Relaxed structures: bilayer ZrTe5

The layers stand free in vacuum.

One layer alone (10 Te and 2 Zr atoms), relaxed in r2SCAN+rVV10:
12
Lattice="4.0198 0 0 0 13.7524 0 0 0 27" pbc="T T F"
Te 2.01 8.941 14.525
Te 2.01 11.688 14.525
Te 0 3.438 15.968
Zr 0 10.314 16.212
Te 2.01 0.897 16.629
Te 2.01 5.98 16.629
Te 0 7.773 17.774
Te 0 12.856 17.774
Zr 2.01 3.438 18.189
Te 2.01 10.314 18.434
Te 0 2.065 19.877
Te 0 4.811 19.877
